Relaxed structures: F-43m GaSb(111)A on P63/mmc MoS2(0001)

4 cells of GaSb(111)A on 7 of MoS2(0001), with [1-10] along [5-4-10]; the film is strained by −2.8% and −2.8% in the plane and +1.5% along its normal. The learned potential PET-MAD placed the film on the substrate, for up to three pairs of terminations. DFT then relaxed up to 6 Å on each side of the interface, with the rest of the substrate held and the rest of the film rigid, and the same atoms of each slab alone.

The interface (28 Ga, 28 Mo, 56 S and 28 Sb atoms), relaxed in r2SCAN+rVV10:
140
Lattice="-1.5874 8.2483 0 -6.3495 -5.4989 0 0 0 64" pbc="T T F"
S -6.351 -1.832 7.604
S -3.176 -1.832 7.604
S -4.763 0.918 7.604
S -1.589 0.918 7.604
S -6.351 3.667 7.604
S -3.176 3.667 7.604
S -1.589 6.417 7.604
Mo -6.352 -3.666 9.159
Mo -4.764 -0.916 9.159
Mo -1.59 -0.916 9.159
Mo -6.352 1.833 9.159
Mo -3.177 1.833 9.159
Mo -4.764 4.583 9.159
Mo -1.59 4.583 9.159
S -6.352 -1.831 10.715
S -3.177 -1.831 10.715
S -4.764 0.918 10.715
S -1.589 0.918 10.715
S -6.352 3.668 10.715
S -3.177 3.668 10.715
S -1.589 6.417 10.715
S -6.349 -3.666 13.765
S -4.762 -0.916 13.765
S -1.587 -0.916 13.765
S -6.349 1.833 13.765
S -3.175 1.833 13.765
S -4.762 4.582 13.765
S -1.587 4.582 13.765
Mo -6.349 -1.833 15.32
Mo -3.175 -1.833 15.32
Mo -4.762 0.916 15.32
Mo -1.587 0.916 15.32
Mo -6.349 3.666 15.32
Mo -3.175 3.666 15.32
Mo -1.587 6.415 15.32
S -6.349 -3.666 16.876
S -4.762 -0.916 16.876
S -1.587 -0.916 16.876
S -6.349 1.833 16.876
S -3.175 1.833 16.876
S -4.762 4.582 16.876
S -1.587 4.582 16.876
S -6.349 -1.833 19.966
S -3.175 -1.833 19.966
S -4.762 0.916 19.966
S -1.587 0.916 19.966
S -6.349 3.666 19.966
S -3.175 3.666 19.966
S -1.587 6.415 19.966
Mo -6.349 -3.666 21.522
Mo -4.762 -0.916 21.522
Mo -1.587 -0.916 21.522
Mo -6.349 1.833 21.522
Mo -3.175 1.833 21.522
Mo -4.762 4.582 21.522
Mo -1.587 4.582 21.522
S -6.349 -1.833 23.077
S -3.175 -1.833 23.077
S -4.762 0.916 23.077
S -1.587 0.916 23.077
S -6.349 3.666 23.077
S -3.175 3.666 23.077
S -1.587 6.415 23.077
S -4.756 -2.753 26.142
S -6.353 0.003 26.144
S -3.169 -0.002 26.129
S -7.93 2.749 26.143
S -4.758 2.748 26.142
S -1.573 2.753 26.144
S -3.169 5.487 26.143
Mo -6.343 -3.668 27.702
Mo -4.758 -0.909 27.682
Mo -1.59 -0.925 27.683
Mo -6.345 1.832 27.702
Mo -3.16 1.827 27.682
Mo -4.757 4.579 27.702
Mo -1.582 4.58 27.705
S -4.755 -2.736 29.243
S -3.168 -0.002 29.248
S -4.744 2.74 29.244
S -1.594 8.24 29.245
S -6.34 -0.001 29.259
S -1.584 2.744 29.26
S -3.172 5.5 29.261
Sb -6.341 3.658 31.792
Ga -6.137 -3.018 33.593
Ga -7.002 1.697 33.61
Ga -4.289 4.066 33.594
Ga -3.158 0.002 34.237
Sb -5.66 -0.496 34.445
Sb -2.335 2.42 34.442
Sb -3.075 6.323 34.446
Sb -6.338 3.675 35.188
Ga -5.563 -0.449 37.2
Ga -2.354 2.334 37.2
Ga -3.14 6.411 37.201
Ga -6.331 3.681 37.674
Sb -3.95 -2.275 38.252
Sb -0.775 0.475 38.252
Sb -4.744 1.849 38.252
Sb -1.569 4.599 38.252
Ga -3.95 -2.275 40.893
Ga -0.775 0.475 40.893
Ga -4.743 1.849 40.893
Ga -1.568 4.599 40.893
Sb -6.331 -2.733 41.833
Sb -3.156 0.017 41.833
Sb -7.125 1.391 41.833
Sb -3.95 4.141 41.833
Ga -6.331 -2.733 44.473
Ga -3.156 0.017 44.473
Ga -7.124 1.391 44.473
Ga -3.95 4.141 44.473
Sb -5.537 -0.442 45.413
Sb -2.362 2.308 45.413
Sb -6.331 3.682 45.413
Sb -3.156 6.432 45.413
Ga -5.537 -0.442 48.054
Ga -2.362 2.308 48.054
Ga -6.331 3.683 48.054
Ga -3.156 6.432 48.054
Sb -3.95 -2.275 48.993
Sb -0.775 0.475 48.993
Sb -4.744 1.849 48.993
Sb -1.569 4.599 48.993
Ga -3.947 -2.276 51.644
Ga -0.781 0.47 51.643
Ga -4.74 1.839 51.643
Ga -1.567 4.596 51.623
Sb -6.329 -2.741 52.596
Sb -3.156 0.01 52.569
Sb -7.124 1.391 52.597
Sb -3.951 4.131 52.593
Ga -6.691 -2.328 55.194
Ga -3.161 0.008 55.197
Ga -7.302 0.87 55.193
Ga -3.411 4.228 55.194
Sb -5.451 -0.433 56.462
Sb -2.392 2.206 56.46
Sb -3.219 6.487 56.451

The strained slab of F-43m GaSb(111)A alone (28 Ga and 28 Sb atoms), relaxed in r2SCAN+rVV10:
56
Lattice="-1.5874 8.2483 0 -6.3495 -5.4989 0 0 0 38.4" pbc="T T F"
Sb -6.341 3.653 6.8
Ga -6.093 -3.055 8.691
Ga -7.002 1.744 8.699
Ga -4.337 4.035 8.692
Ga -3.163 -0.007 9.408
Sb -2.325 2.417 9.55
Sb -5.676 -0.496 9.553
Sb -3.079 6.302 9.554
Sb -6.338 3.664 10.329
Ga -5.567 -0.458 12.314
Ga -2.353 2.33 12.316
Ga -3.139 6.399 12.314
Ga -6.332 3.672 12.807
Sb -3.951 -2.284 13.375
Sb -0.776 0.466 13.375
Sb -4.744 1.841 13.375
Sb -1.569 4.59 13.375
Ga -3.95 -2.283 16.016
Ga -0.775 0.466 16.016
Ga -4.744 1.841 16.016
Ga -1.569 4.59 16.016
Sb -6.332 -2.742 16.955
Sb -3.157 0.008 16.955
Sb -7.125 1.382 16.955
Sb -3.95 4.132 16.955
Ga -6.331 -2.742 19.596
Ga -3.157 0.008 19.596
Ga -7.125 1.383 19.596
Ga -3.95 4.132 19.596
Sb -5.538 -0.451 20.536
Sb -2.363 2.299 20.536
Sb -6.332 3.674 20.536
Sb -3.157 6.423 20.536
Ga -5.538 -0.45 23.176
Ga -2.363 2.299 23.176
Ga -6.331 3.674 23.176
Ga -3.157 6.423 23.176
Sb -3.951 -2.284 24.116
Sb -0.776 0.466 24.116
Sb -4.744 1.841 24.116
Sb -1.569 4.59 24.116
Ga -1.568 4.587 26.746
Ga -3.948 -2.285 26.766
Ga -0.782 0.462 26.766
Ga -4.741 1.83 26.766
Sb -6.33 -2.75 27.719
Sb -3.157 0.001 27.692
Sb -7.125 1.382 27.72
Sb -3.951 4.122 27.716
Ga -6.692 -2.337 30.317
Ga -3.161 -0.001 30.32
Ga -7.303 0.861 30.316
Ga -3.412 4.219 30.317
Sb -5.452 -0.442 31.585
Sb -2.392 2.197 31.583
Sb -3.22 6.479 31.574
